Relaxed structures from a DFT study of Ag on Ru's site at the basal ⟨a⟩ edge dislocation in Ru (P63/mmc)

They can include metastable forms and reference structures, such as a clean host or a free molecule. Learned potentials proposed many of the starting structures, and made any amorphous part.

The defect in the dipole's cell (AgRu743), relaxed in PBEsol with the first 504 atoms held:
744
Lattice="41.8698 0 0 0.0729 25.5336 2.3305 0 0 9.3219" pbc="T T T"
Ru 9.901 5.577 0.554
Ru 4.471 1.298 0.74
Ru 15.733 1.311 0.733
Ru 7.262 1.406 0.698
Ru 10.095 1.443 0.69
Ru 12.938 1.419 0.696
Ru 4.173 5.471 0.749
Ru 16.022 5.474 0.738
Ru 7.103 5.578 0.681
Ru 13.245 5.621 0.669
Ru 24.102 0.865 0.804
Ru 21.319 1.009 0.784
Ru 1.676 1.15 0.764
Ru 18.534 1.159 0.763
Ru 29.698 4.915 0.788
Ru 32.416 4.92 0.789
Ru 26.981 4.971 0.786
Ru 35.134 4.976 0.785
Ru 24.264 5.072 0.781
Ru 37.849 5.077 0.781
Ru 21.541 5.201 0.775
Ru 40.57 5.202 0.775
Ru 1.43 5.335 0.768
Ru 18.815 5.339 0.767
Ru 8.628 3.496 1.405
Ru 11.547 3.532 1.365
Ru 0.19 3.17 1.537
Ru 20.036 3.173 1.536
Ru 2.963 3.311 1.514
Ru 17.249 3.324 1.504
Ru 5.788 3.47 1.456
Ru 14.428 3.473 1.461
Ru 31.063 7.032 1.546
Ru 25.691 7.139 1.548
Ru 28.376 7.061 1.546
Ru 33.751 7.065 1.547
Ru 36.436 7.144 1.549
Ru 25.809 11.398 1.529
Ru 23.187 11.537 1.545
Ru 23.345 15.846 1.531
Ru 25.554 2.906 1.566
Ru 22.799 3.031 1.552
Ru 23.013 7.254 1.551
Ru 39.115 7.257 1.551
Ru 20.35 7.39 1.56
Ru 41.782 7.389 1.557
Ru 2.553 7.53 1.575
Ru 17.712 7.539 1.58
Ru 5.15 7.698 1.622
Ru 15.136 7.723 1.636
Ru 20.576 11.691 1.563
Ru 41.578 11.687 1.561
Ru 2.316 11.837 1.58
Ru 17.971 11.848 1.583
Ru 4.92 11.984 1.602
Ru 15.368 11.998 1.605
Ru 7.533 12.089 1.621
Ru 10.146 12.115 1.636
Ru 12.755 12.094 1.623
Ru 20.738 16.004 1.55
Ru 2.19 16.139 1.56
Ru 18.112 16.15 1.561
Ru 4.835 16.262 1.568
Ru 7.493 16.35 1.574
Ru 15.468 16.273 1.569
Ru 10.153 16.38 1.577
Ru 12.812 16.356 1.575
Ru 7.663 7.888 1.708
Ru 12.62 7.874 1.74
Ru 10.159 7.818 1.769
Ru 11.422 5.6 2.842
Ru 8.68 5.588 2.918
Ru 8.665 1.425 3.028
Ru 11.523 1.447 3.008
Ru 14.332 1.374 3.049
Ru 5.598 5.536 3.048
Ru 22.711 0.936 3.125
Ru 19.927 1.083 3.104
Ru 3.072 1.224 3.084
Ru 17.135 1.235 3.081
Ru 5.876 1.366 3.051
Ru 28.34 4.937 3.118
Ru 31.057 4.91 3.119
Ru 25.622 5.018 3.114
Ru 36.492 5.023 3.114
Ru 22.904 5.135 3.109
Ru 39.209 5.138 3.109
Ru 0.062 5.268 3.103
Ru 20.179 5.269 3.102
Ru 2.804 5.402 3.094
Ru 17.424 5.408 3.087
Ru 14.637 5.551 3.055
Ru 28.409 9.181 3.082
Ru 31.069 9.156 3.08
Ru 33.728 9.185 3.083
Ru 25.753 9.265 3.088
Ru 36.386 9.271 3.089
Ru 23.11 9.389 3.096
Ru 39.031 9.393 3.096
Ru 20.483 9.535 3.108
Ru 41.662 9.532 3.106
Ru 2.405 9.682 3.123
Ru 17.877 9.694 3.126
Ru 23.251 13.691 3.074
Ru 20.646 13.848 3.094
Ru 2.259 13.991 3.11
Ru 18.035 14.002 3.112
Ru 4.883 14.128 3.126
Ru 15.413 14.139 3.127
Ru 7.516 14.218 3.138
Ru 12.781 14.225 3.141
Ru 10.149 14.255 3.145
Ru 23.505 17.998 3.076
Ru 20.871 18.149 3.099
Ru 18.208 18.285 3.106
Ru 4.784 18.389 3.108
Ru 15.529 18.399 3.109
Ru 7.47 18.469 3.11
Ru 10.157 18.503 3.111
Ru 12.845 18.476 3.11
Ru 21.185 22.365 3.122
Ru 18.419 22.509 3.104
Ru 4.67 22.621 3.091
Ru 15.664 22.633 3.09
Ru 7.418 22.709 3.08
Ru 10.166 22.745 3.076
Ru 12.916 22.717 3.08
Ru 4.992 9.849 3.151
Ru 15.295 9.866 3.158
Ru 7.577 9.971 3.202
Ru 10.145 9.992 3.228
Ru 12.716 9.982 3.209
Ru 10.095 3.496 3.707
Ru 12.965 3.523 3.729
Ru 4.374 3.387 3.818
Ru 15.847 3.402 3.819
Ru 7.219 3.535 3.766
Ru 6.004 24.78 3.836
Ru 14.339 24.794 3.835
Ru 8.776 24.852 3.818
Ru 11.563 24.857 3.816
Ru 26.929 2.857 3.902
Ru 24.178 2.965 3.89
Ru 21.42 3.101 3.875
Ru 40.679 3.101 3.876
Ru 1.574 3.241 3.858
Ru 18.645 3.248 3.851
Ru 29.719 7.038 3.877
Ru 32.407 7.041 3.877
Ru 27.032 7.095 3.877
Ru 35.094 7.098 3.878
Ru 24.351 7.192 3.88
Ru 37.776 7.198 3.88
Ru 21.679 7.32 3.885
Ru 40.451 7.322 3.884
Ru 1.236 7.458 3.894
Ru 19.028 7.463 3.896
Ru 3.858 7.61 3.922
Ru 16.419 7.627 3.931
Ru 27.124 11.348 3.852
Ru 24.496 11.463 3.868
Ru 21.881 11.614 3.884
Ru 1.012 11.762 3.901
Ru 19.273 11.769 3.903
Ru 3.618 11.914 3.922
Ru 16.671 11.926 3.925
Ru 6.225 12.043 3.942
Ru 14.065 12.057 3.946
Ru 22.046 15.927 3.871
Ru 19.427 16.079 3.886
Ru 3.511 16.205 3.895
Ru 16.792 16.215 3.895
Ru 6.163 16.311 3.901
Ru 14.141 16.321 3.902
Ru 8.823 16.374 3.906
Ru 11.482 16.376 3.906
Ru 22.414 20.2 3.89
Ru 19.677 20.339 3.882
Ru 3.369 20.455 3.876
Ru 16.955 20.466 3.876
Ru 6.086 20.557 3.871
Ru 8.803 20.618 3.868
Ru 11.521 20.618 3.868
Ru 14.239 20.567 3.871
Ru 22.684 24.381 3.895
Ru 19.899 24.53 3.872
Ru 3.228 24.663 3.855
Ru 17.116 24.674 3.852
Ru 6.408 7.809 3.983
Ru 13.884 7.835 4.021
Ru 8.841 12.116 3.961
Ru 11.449 12.112 3.962
Ru 8.9 7.882 4.086
Ru 11.399 7.853 4.086
Ru 10.269 5.571 5.209
Ru 13.051 5.58 5.301
Ru 21.319 1.009 5.445
Ru 1.677 1.151 5.426
Ru 18.533 1.158 5.423
Ru 4.471 1.296 5.399
Ru 15.732 1.314 5.398
Ru 7.263 1.408 5.362
Ru 10.099 1.441 5.35
Ru 12.938 1.415 5.354
Ru 29.699 4.918 5.45
Ru 32.417 4.917 5.449
Ru 26.981 4.971 5.446
Ru 35.133 4.976 5.447
Ru 24.264 5.072 5.442
Ru 37.85 5.078 5.442
Ru 21.542 5.2 5.436
Ru 40.57 5.203 5.437
Ru 1.424 5.335 5.429
Ru 18.805 5.34 5.428
Ru 4.2 5.466 5.408
Ru 16.055 5.485 5.403
Ru 6.974 5.611 5.356
Ru 27.08 9.217 5.416
Ru 29.738 9.161 5.411
Ru 32.398 9.161 5.412
Ru 35.058 9.222 5.416
Ru 24.429 9.324 5.422
Ru 37.711 9.328 5.423
Ru 21.794 9.461 5.431
Ru 40.349 9.462 5.431
Ru 1.101 9.605 5.444
Ru 19.177 9.613 5.447
Ru 24.552 13.614 5.393
Ru 21.949 13.77 5.415
Ru 0.951 13.918 5.433
Ru 19.341 13.926 5.434
Ru 3.57 14.062 5.449
Ru 22.193 18.076 5.422
Ru 19.542 18.219 5.433
Ru 3.444 18.335 5.437
Ru 16.87 18.346 5.438
Ru 6.126 18.435 5.439
Ru 14.188 18.442 5.44
Ru 8.813 18.493 5.441
Ru 11.502 18.498 5.441
Ru 19.799 22.439 5.442
Ru 3.295 22.563 5.428
Ru 17.041 22.574 5.428
Ru 6.044 22.671 5.416
Ru 8.793 22.734 5.408
Ru 11.54 22.739 5.406
Ru 14.29 22.681 5.415
Ru 24.102 0.865 5.465
Ru 3.703 9.761 5.466
Ru 16.585 9.782 5.469
Ru 6.28 9.925 5.505
Ru 14.003 9.938 5.516
Ru 16.725 14.076 5.45
Ru 6.198 14.183 5.463
Ru 8.833 14.246 5.474
Ru 14.098 14.19 5.466
Ru 11.465 14.251 5.474
Ru 22.573 22.291 5.466
Ru 8.864 9.995 5.552
Ru 11.425 9.997 5.553
Ru 8.654 3.524 6.037
Ru 5.778 3.46 6.131
Ru 11.563 3.492 6.06
Ru 14.411 3.491 6.104
Ru 10.173 24.868 6.145
Ru 25.555 2.905 6.227
Ru 22.8 3.03 6.213
Ru 0.189 3.17 6.199
Ru 20.034 3.174 6.195
Ru 2.968 3.313 6.171
Ru 17.253 3.323 6.17
Ru 31.063 7.032 6.207
Ru 25.691 7.139 6.209
Ru 28.375 7.061 6.207
Ru 33.75 7.065 6.208
Ru 36.436 7.144 6.209
Ru 23.013 7.254 6.212
Ru 39.115 7.258 6.212
Ru 20.35 7.39 6.219
Ru 41.782 7.389 6.219
Ru 2.556 7.528 6.234
Ru 17.717 7.541 6.242
Ru 25.809 11.4 6.19
Ru 23.187 11.538 6.206
Ru 20.576 11.691 6.224
Ru 41.578 11.687 6.222
Ru 2.316 11.837 6.241
Ru 17.971 11.849 6.244
Ru 23.345 15.846 6.192
Ru 20.739 16.005 6.21
Ru 2.19 16.139 6.221
Ru 18.112 16.15 6.222
Ru 4.835 16.262 6.229
Ru 7.493 16.349 6.235
Ru 15.468 16.273 6.23
Ru 10.152 16.38 6.238
Ru 12.812 16.356 6.235
Ru 21.04 20.27 6.215
Ru 18.316 20.404 6.209
Ru 4.727 20.509 6.204
Ru 15.597 20.52 6.204
Ru 7.445 20.594 6.2
Ru 10.162 20.626 6.198
Ru 12.879 20.6 6.2
Ru 24.083 24.305 6.236
Ru 21.291 24.456 6.213
Ru 1.84 24.595 6.194
Ru 18.507 24.604 6.193
Ru 4.617 24.726 6.174
Ru 15.727 24.736 6.174
Ru 7.388 24.823 6.159
Ru 12.949 24.831 6.153
Ru 5.148 7.696 6.282
Ru 15.139 7.734 6.302
Ru 4.92 11.984 6.263
Ru 15.369 11.998 6.266
Ru 7.533 12.088 6.28
Ru 10.145 12.115 6.297
Ru 12.755 12.094 6.286
Ru 10.139 7.82 6.431
Ru 7.669 7.877 6.381
Ru 12.633 7.89 6.387
Ru 8.727 5.606 7.514
Ru 11.46 5.591 7.553
Ru 3.073 1.223 7.745
Ru 17.135 1.237 7.741
Ru 5.872 1.363 7.715
Ru 8.673 1.441 7.674
Ru 11.529 1.432 7.689
Ru 14.325 1.382 7.705
Ru 5.578 5.539 7.727
Ru 14.614 5.551 7.693
Ru 28.409 9.181 7.743
Ru 31.068 9.156 7.74
Ru 33.728 9.184 7.744
Ru 25.753 9.266 7.749
Ru 23.251 13.691 7.735
Ru 23.509 18.001 7.739
Ru 7.418 22.709 7.742
Ru 10.167 22.744 7.737
Ru 12.915 22.716 7.74
Ru 22.712 0.935 7.785
Ru 19.926 1.083 7.765
Ru 28.34 4.937 7.779
Ru 31.057 4.91 7.78
Ru 25.622 5.018 7.775
Ru 36.492 5.023 7.775
Ru 22.904 5.135 7.77
Ru 39.209 5.138 7.77
Ru 0.06 5.268 7.764
Ru 20.178 5.269 7.763
Ru 2.807 5.401 7.752
Ru 17.427 5.41 7.752
Ru 36.386 9.271 7.75
Ru 23.109 9.389 7.757
Ru 39.031 9.393 7.757
Ru 20.483 9.535 7.768
Ru 41.662 9.532 7.768
Ru 2.405 9.682 7.783
Ru 17.878 9.694 7.788
Ru 4.992 9.846 7.812
Ru 15.296 9.871 7.82
Ru 20.646 13.849 7.755
Ru 2.259 13.991 7.771
Ru 18.035 14.002 7.772
Ru 4.883 14.127 7.786
Ru 15.413 14.14 7.789
Ru 7.516 14.219 7.8
Ru 12.781 14.225 7.801
Ru 10.149 14.255 7.806
Ru 20.871 18.149 7.758
Ru 18.207 18.285 7.767
Ru 4.785 18.389 7.769
Ru 15.53 18.399 7.77
Ru 7.469 18.47 7.771
Ru 10.158 18.503 7.772
Ru 12.845 18.476 7.771
Ru 21.182 22.366 7.782
Ru 18.419 22.508 7.765
Ru 4.671 22.622 7.751
Ru 15.664 22.633 7.752
Ru 7.572 9.978 7.861
Ru 10.147 9.992 7.889
Ru 12.711 9.979 7.872
Ru 7.233 3.523 8.403
Ru 10.09 3.501 8.373
Ru 12.978 3.547 8.415
Ru 21.419 3.101 8.536
Ru 40.678 3.101 8.538
Ru 1.576 3.241 8.517
Ru 18.647 3.249 8.515
Ru 4.365 3.387 8.488
Ru 15.836 3.402 8.469
Ru 29.719 7.039 8.538
Ru 32.407 7.04 8.538
Ru 27.032 7.094 8.539
Ru 35.094 7.1 8.539
Ru 24.351 7.193 8.541
Ru 37.776 7.197 8.541
Ru 21.679 7.32 8.545
Ru 40.451 7.322 8.545
Ru 27.124 11.346 8.514
Ru 24.496 11.464 8.529
Ru 21.881 11.613 8.545
Ru 22.045 15.927 8.533
Ru 19.428 16.078 8.547
Ru 19.678 20.338 8.543
Ru 3.37 20.455 8.537
Ru 16.956 20.466 8.537
Ru 6.086 20.557 8.532
Ru 8.803 20.615 8.529
Ru 11.521 20.622 8.529
Ru 14.238 20.566 8.532
Ru 19.899 24.531 8.533
Ru 3.229 24.663 8.515
Ru 17.116 24.675 8.513
Ru 6.003 24.781 8.498
Ru 8.778 24.85 8.479
Ru 14.338 24.793 8.495
Ru 11.565 24.858 8.479
Ru 26.929 2.857 8.563
Ru 24.178 2.964 8.551
Ru 1.237 7.458 8.554
Ru 19.03 7.463 8.559
Ru 3.858 7.607 8.583
Ru 16.42 7.631 8.595
Ru 1.012 11.762 8.562
Ru 19.273 11.769 8.564
Ru 3.618 11.912 8.583
Ru 16.671 11.928 8.587
Ru 6.224 12.047 8.604
Ru 8.841 12.112 8.62
Ru 11.449 12.118 8.625
Ru 14.064 12.053 8.607
Ru 3.511 16.204 8.556
Ru 16.792 16.216 8.557
Ru 6.163 16.312 8.562
Ru 14.141 16.32 8.564
Ru 8.823 16.373 8.567
Ru 11.483 16.377 8.567
Ru 22.405 20.2 8.551
Ru 22.684 24.38 8.554
Ru 6.411 7.811 8.66
Ru 13.888 7.837 8.66
Ru 8.905 7.877 8.739
Ru 11.405 7.865 8.753
Ru 27.08 9.218 10.076
Ru 29.738 9.159 10.072
Ru 32.398 9.162 10.073
Ru 35.058 9.221 10.077
Ru 24.429 9.323 10.083
Ru 37.71 9.328 10.084
Ru 21.794 9.461 10.093
Ru 40.349 9.461 10.092
Ru 1.102 9.605 10.105
Ru 19.177 9.613 10.107
Ru 3.701 9.763 10.126
Ru 16.581 9.779 10.133
Ru 24.551 13.611 10.053
Ru 21.949 13.771 10.076
Ru 0.951 13.918 10.094
Ru 19.341 13.926 10.095
Ru 3.57 14.063 10.11
Ru 16.725 14.075 10.112
Ru 6.198 14.181 10.124
Ru 8.833 14.248 10.134
Ru 11.465 14.249 10.136
Ru 14.098 14.192 10.126
Ru 22.192 18.076 10.081
Ru 19.542 18.219 10.095
Ru 3.444 18.335 10.098
Ru 16.87 18.346 10.099
Ru 6.126 18.434 10.101
Ru 14.188 18.444 10.101
Ru 8.813 18.495 10.102
Ru 11.502 18.497 10.102
Ru 22.571 22.291 10.124
Ru 19.8 22.439 10.104
Ru 3.295 22.563 10.089
Ru 17.041 22.575 10.089
Ru 6.044 22.671 10.077
Ru 8.793 22.735 10.068
Ru 11.541 22.739 10.069
Ru 14.289 22.68 10.076
Ru 6.283 9.923 10.167
Ru 14.004 9.938 10.177
Ru 8.863 10.001 10.21
Ru 11.424 9.991 10.218
Ru 4.617 24.724 10.837
Ru 15.725 24.739 10.833
Ru 7.392 24.823 10.816
Ru 12.953 24.833 10.817
Ru 10.167 24.869 10.807
Ru 21.041 20.27 10.877
Ru 18.316 20.404 10.87
Ru 4.728 20.509 10.865
Ru 15.597 20.52 10.865
Ru 7.445 20.593 10.861
Ru 10.162 20.626 10.859
Ru 12.88 20.6 10.861
Ru 24.082 24.303 10.898
Ru 21.292 24.456 10.874
Ru 1.84 24.595 10.855
Ru 18.506 24.604 10.854
Ru 29.642 0.692 0.841
Ru 32.431 0.684 0.842
Ru 35.209 0.745 0.823
Ru 26.872 0.753 0.822
Ru 37.985 0.866 0.805
Ru 40.764 1.006 0.785
Ru 31.087 15.548 1.427
Ru 28.52 15.561 1.449
Ru 33.659 15.556 1.436
Ru 28.441 11.314 1.516
Ru 31.074 11.28 1.511
Ru 33.706 11.314 1.515
Ru 36.34 11.396 1.529
Ru 38.965 11.535 1.544
Ru 25.932 15.674 1.501
Ru 36.246 15.665 1.494
Ru 38.829 15.841 1.53
Ru 41.435 15.997 1.549
Ru 28.3 2.826 1.578
Ru 31.049 2.797 1.581
Ru 33.798 2.817 1.578
Ru 36.545 2.91 1.568
Ru 39.297 3.031 1.554
Ru 28.608 17.646 2.935
Ru 33.602 17.606 2.899
Ru 31.123 17.746 2.88
Ru 28.469 13.443 3.033
Ru 31.082 13.422 3.018
Ru 33.692 13.44 3.032
Ru 36.308 13.541 3.05
Ru 26.097 17.816 3.025
Ru 36.103 17.798 3.024
Ru 25.486 0.807 3.143
Ru 36.594 0.795 3.147
Ru 39.373 0.932 3.125
Ru 0.285 1.078 3.106
Ru 33.774 4.942 3.117
Ru 25.855 13.543 3.052
Ru 38.913 13.684 3.072
Ru 41.518 13.841 3.093
Ru 38.686 17.986 3.074
Ru 41.316 18.143 3.099
Ru 2.108 18.274 3.105
Ru 23.959 22.217 3.146
Ru 38.237 22.216 3.15
Ru 41.027 22.359 3.123
Ru 1.916 22.499 3.104
Ru 28.261 0.712 3.164
Ru 31.035 0.674 3.176
Ru 33.824 0.707 3.162
Ru 26.779 22.057 3.208
Ru 35.452 22.092 3.193
Ru 29.623 22.051 3.259
Ru 32.465 22.062 3.279
Ru 29.758 11.286 3.843
Ru 32.389 11.288 3.842
Ru 29.806 15.537 3.763
Ru 32.364 15.542 3.759
Ru 27.226 15.604 3.806
Ru 34.955 15.595 3.8
Ru 37.536 15.749 3.844
Ru 24.642 15.761 3.849
Ru 29.676 2.802 3.911
Ru 32.425 2.803 3.91
Ru 35.171 2.862 3.903
Ru 37.92 2.965 3.891
Ru 35.024 11.35 3.852
Ru 37.653 11.461 3.867
Ru 40.273 11.61 3.883
Ru 40.129 15.919 3.871
Ru 0.878 16.069 3.886
Ru 37.069 20.039 3.915
Ru 25.151 20.054 3.913
Ru 39.776 20.195 3.887
Ru 0.653 20.329 3.883
Ru 25.475 24.231 3.921
Ru 36.742 24.23 3.925
Ru 39.534 24.376 3.894
Ru 0.449 24.523 3.874
Ag 34.023 19.93 4.029
Ru 28.112 19.964 4.003
Ru 28.26 24.132 3.962
Ru 31.081 24.113 3.973
Ru 33.935 24.109 3.958
Ru 30.835 19.947 4.125
Ru 29.852 17.667 5.231
Ru 32.357 17.668 5.224
Ru 27.356 17.711 5.307
Ru 34.865 17.672 5.324
Ru 40.763 1.006 5.445
Ru 29.777 13.424 5.354
Ru 32.385 13.421 5.352
Ru 27.159 13.482 5.372
Ru 35.001 13.481 5.372
Ru 37.611 13.61 5.391
Ru 40.214 13.764 5.414
Ru 24.81 17.916 5.39
Ru 37.389 17.907 5.387
Ru 39.996 18.068 5.422
Ru 0.773 18.211 5.433
Ru 0.536 22.43 5.443
Ru 29.645 0.689 5.5
Ru 32.435 0.684 5.504
Ru 35.207 0.746 5.486
Ru 26.873 0.751 5.482
Ru 37.983 0.863 5.465
Ru 25.361 22.139 5.496
Ru 36.82 22.125 5.505
Ru 39.638 22.288 5.465
Ru 28.213 22.022 5.581
Ru 31.088 22.041 5.606
Ru 33.957 22.058 5.595
Ru 31.091 15.549 6.083
Ru 28.514 15.554 6.114
Ru 33.656 15.555 6.107
Ru 28.3 2.826 6.237
Ru 31.05 2.795 6.241
Ru 33.798 2.824 6.24
Ru 36.546 2.909 6.228
Ru 39.298 3.031 6.214
Ru 28.441 11.313 6.177
Ru 31.074 11.282 6.171
Ru 33.706 11.311 6.178
Ru 36.34 11.399 6.189
Ru 38.965 11.535 6.205
Ru 25.933 15.678 6.162
Ru 36.246 15.669 6.156
Ru 38.83 15.84 6.192
Ru 41.436 15.997 6.21
Ru 23.787 20.129 6.23
Ru 38.409 20.125 6.229
Ru 41.159 20.262 6.215
Ru 2.009 20.394 6.21
Ru 38.133 24.294 6.238
Ru 40.927 24.451 6.215
Ru 26.568 19.99 6.261
Ru 35.656 19.96 6.312
Ru 29.676 24.096 6.307
Ru 32.524 24.12 6.298
Ru 26.87 24.171 6.269
Ru 35.333 24.163 6.281
Ru 29.668 19.943 6.461
Ru 32.369 19.927 6.479
Ru 31.093 17.718 7.542
Ru 28.617 17.66 7.589
Ru 33.597 17.656 7.586
Ru 28.469 13.443 7.695
Ru 31.08 13.421 7.679
Ru 33.69 13.446 7.692
Ru 25.855 13.543 7.713
Ru 36.307 13.537 7.711
Ru 38.912 13.685 7.733
Ru 26.096 17.822 7.688
Ru 36.108 17.784 7.687
Ru 38.682 17.992 7.738
Ru 28.256 0.714 7.821
Ru 31.039 0.677 7.834
Ru 33.82 0.705 7.828
Ru 25.487 0.804 7.806
Ru 36.595 0.803 7.803
Ru 39.375 0.934 7.786
Ru 0.284 1.078 7.767
Ru 33.774 4.94 7.779
Ru 41.518 13.842 7.754
Ru 41.316 18.142 7.759
Ru 2.108 18.275 7.767
Ru 23.962 22.215 7.812
Ru 38.24 22.211 7.81
Ru 41.022 22.359 7.783
Ru 1.917 22.499 7.766
Ru 29.636 22.02 7.945
Ru 35.384 22.036 7.878
Ru 26.772 22.071 7.855
Ru 32.538 22.056 7.925
Ru 29.805 15.541 8.423
Ru 32.368 15.546 8.421
Ru 29.758 11.289 8.503
Ru 32.389 11.287 8.503
Ru 35.023 11.35 8.513
Ru 37.653 11.464 8.528
Ru 40.273 11.61 8.544
Ru 27.222 15.602 8.467
Ru 34.949 15.598 8.461
Ru 24.644 15.764 8.509
Ru 37.536 15.75 8.508
Ru 40.129 15.919 8.532
Ru 0.877 16.07 8.547
Ru 0.648 20.33 8.543
Ru 0.447 24.523 8.534
Ru 29.674 2.803 8.57
Ru 32.424 2.803 8.573
Ru 35.173 2.861 8.566
Ru 37.921 2.967 8.552
Ru 27.956 19.922 8.645
Ru 25.184 20.063 8.577
Ru 37.013 20.053 8.579
Ru 39.787 20.193 8.551
Ru 28.262 24.13 8.62
Ru 31.093 24.104 8.63
Ru 33.94 24.12 8.635
Ru 25.476 24.233 8.585
Ru 36.73 24.22 8.582
Ru 39.535 24.376 8.556
Ru 33.959 19.962 8.713
Ru 31.222 19.975 8.777
Ru 29.846 17.659 9.887
Ru 32.355 17.689 9.896
Ru 29.777 13.418 10.015
Ru 32.384 13.426 10.013
Ru 27.16 13.487 10.034
Ru 35.003 13.481 10.033
Ru 27.353 17.71 9.984
Ru 34.842 17.702 9.953
Ru 24.809 17.912 10.05
Ru 37.387 17.905 10.043
Ru 37.611 13.608 10.053
Ru 40.214 13.765 10.075
Ru 39.995 18.07 10.082
Ru 0.774 18.21 10.094
Ru 39.635 22.287 10.126
Ru 0.538 22.431 10.104
Ru 28.206 22.005 10.219
Ru 25.368 22.139 10.167
Ru 36.843 22.136 10.16
Ru 33.957 22.014 10.276
Ru 31.062 22.057 10.266
Ru 26.589 19.993 10.943
Ru 35.657 19.962 10.894
Ru 23.784 20.127 10.888
Ru 38.41 20.121 10.893
Ru 41.159 20.263 10.876
Ru 2.008 20.394 10.87
Ru 26.875 24.166 10.933
Ru 35.341 24.166 10.931
Ru 38.137 24.304 10.898
Ru 40.928 24.45 10.876
Ru 29.661 24.121 10.955
Ru 32.514 24.105 10.963
Ru 29.637 19.951 11.075
Ru 32.345 19.961 11.089
